Relaxed surfaces of PdSb (P63/mmc)

Miller indices refer to the conventional cell with roughly a = 4.1 Å, c = 5.6 Å. A slab's termination, or an adsorbate's site, needn't be the most stable one. Unless it was free, the lattice is the bulk crystal's, which may come from another functional.

A (10-10) slab (16 Pd and 16 Sb atoms), relaxed in PBEsol:
32
Lattice="5.5749 0 0 0 8.1741 0 0 0 27.2581" pbc="T T F"
Sb 4.178 0 7.292
Sb 4.184 4.087 7.292
Pd 2.803 2.044 8.425
Pd 5.557 2.042 8.432
Pd 2.805 6.129 8.432
Pd 5.559 6.131 8.425
Sb 1.392 -0.001 9.421
Sb 1.395 4.087 9.421
Sb 4.177 2.045 10.724
Sb 4.185 6.132 10.724
Pd 0.007 0 11.86
Pd 2.778 0 11.853
Pd 0.009 4.087 11.853
Pd 2.78 4.087 11.86
Sb 1.39 2.043 13.022
Sb 1.397 6.13 13.022
Sb 4.178 0.002 14.199
Sb 4.184 4.089 14.199
Pd 2.795 2.045 15.361
Pd 5.565 2.045 15.368
Pd 2.797 6.132 15.368
Pd 5.567 6.132 15.361
Sb 1.389 0 16.497
Sb 1.398 4.087 16.497
Sb 4.18 2.045 17.8
Sb 4.182 6.132 17.8
Pd 0.015 0.001 18.795
Pd 2.769 0.002 18.788
Pd 0.018 4.089 18.788
Pd 2.772 4.088 18.795
Sb 1.39 2.045 19.928
Sb 1.397 6.132 19.928

A (20-21) slab (28 Pd and 28 Sb atoms), relaxed in PBEsol with the first 18 atoms held:
56
Lattice="8.1741 0 0 2.0435 11.6982 0 0 0 26.0875" pbc="T T F"
Pd 2.044 1.586 11.357
Pd 6.131 1.586 11.357
Sb 2.044 11.599 12.06
Sb 6.131 11.599 12.06
Pd 2.044 4.243 12.2
Pd 6.131 4.243 12.2
Sb 4.087 8.585 12.341
Sb 8.174 8.585 12.341
Pd 2.044 6.9 13.044
Pd 6.131 6.9 13.044
Sb 4.087 5.214 13.747
Sb 8.174 5.214 13.747
Pd 2.044 9.556 13.887
Pd 6.131 9.556 13.887
Sb 2.044 2.2 14.028
Sb 6.131 2.2 14.028
Pd 4.087 0.515 14.731
Pd 8.174 0.515 14.731
Sb 6.031 4.764 7.421
Sb 1.922 3.788 7.481
Sb 5.963 0.493 8.135
Pd 7.516 2.73 8.129
Pd 4.543 2.66 8.2
Sb 2.422 1.019 8.605
Pd 3.799 5.231 8.853
Pd 8.312 5.266 8.851
Sb 2.028 9.452 8.991
Sb 6.125 9.546 8.978
Pd 8.214 0.441 9.445
Pd 4.085 7.882 9.785
Pd 8.103 7.901 9.785
Sb 6.088 6.174 10.21
Sb 1.992 6.318 10.394
Pd 4.145 10.57 10.529
Pd 8.126 10.593 10.526
Sb 8.171 3.232 10.639
Sb 4.078 3.235 10.707
Sb 4.096 10.564 15.38
Sb 8.177 10.567 15.449
Pd 4.029 3.229 15.559
Pd 8.222 3.206 15.561
Sb 6.182 7.481 15.694
Sb 2.086 7.625 15.878
Pd 4.089 5.917 16.302
Pd 8.246 5.898 16.302
Pd 6.09 1.66 16.642
Sb 2.049 4.253 17.109
Sb 6.146 4.347 17.097
Pd 8.036 8.533 17.237
Pd 4.375 8.568 17.235
Sb 3.708 1.081 17.483
Pd 3.632 11.139 17.888
Sb 8.341 1.607 17.952
Pd 8.833 11.069 17.959
Sb 6.252 10.011 18.607
Sb 2.143 9.035 18.666

A (10-11) slab (20 Pd and 20 Sb atoms), relaxed in PBEsol:
40
Lattice="4.087 0 0 0 13.2072 0 0 0 29.2205" pbc="T T F"
Sb 0 9.99 8.276
Pd 0 12.536 8.351
Sb 2.044 4.096 8.465
Sb 0 6.754 8.646
Pd 0 2.275 8.78
Sb 2.044 0.69 8.932
Pd 2.044 8.436 9.061
Pd 2.044 11.216 9.882
Pd 0 4.584 10.27
Pd 0 7.204 11.365
Sb 0 2.235 11.518
Sb 2.044 9.034 11.53
Pd 2.044 0.427 11.592
Sb 0 11.789 11.686
Sb 2.044 5.331 11.862
Pd 2.044 2.775 13.224
Pd 0 9.403 13.216
Sb 2.044 0.282 14.289
Sb 0 6.943 14.274
Pd 2.044 5.163 14.61
Pd 0 11.766 14.61
Sb 0 3.383 14.946
Sb 2.044 10.043 14.931
Pd 0 0.922 16.005
Pd 2.044 7.55 15.996
Sb 2.044 4.995 17.359
Sb 0 11.743 17.535
Pd 2.044 9.898 17.628
Sb 2.044 1.292 17.69
Sb 0 8.09 17.703
Pd 0 3.121 17.856
Pd 0 5.741 18.95
Pd 2.044 12.317 19.339
Pd 2.044 1.89 20.16
Sb 2.044 9.635 20.288
Pd 0 8.05 20.44
Sb 0 3.571 20.575
Sb 2.044 6.23 20.755
Sb 0 0.336 20.945
Pd 0 10.997 20.87

A (11-20) slab (14 Pd and 14 Sb atoms), relaxed in PBEsol:
28
Lattice="5.5749 0 0 0 7.0789 0 0 0 26.5411" pbc="T T F"
Sb 4.181 2.283 7.14
Sb 1.394 4.796 7.14
Pd 0 0 7.409
Pd 2.787 0 7.409
Pd 0 3.539 9.14
Pd 2.787 3.539 9.14
Sb 1.394 1.228 9.23
Sb 4.181 5.85 9.23
Sb 4.181 2.373 11.219
Sb 1.394 4.706 11.219
Pd 0 0 11.265
Pd 2.787 0 11.265
Sb 1.394 1.202 13.271
Pd 0 3.539 13.271
Pd 2.787 3.539 13.271
Sb 4.181 5.877 13.271
Pd 0 0 15.277
Pd 2.787 0 15.277
Sb 4.181 2.373 15.323
Sb 1.394 4.706 15.323
Sb 1.394 1.228 17.311
Sb 4.181 5.85 17.311
Pd 0 3.539 17.401
Pd 2.787 3.539 17.401
Pd 0 0 19.132
Pd 2.787 0 19.132
Sb 4.181 2.283 19.401
Sb 1.394 4.796 19.401
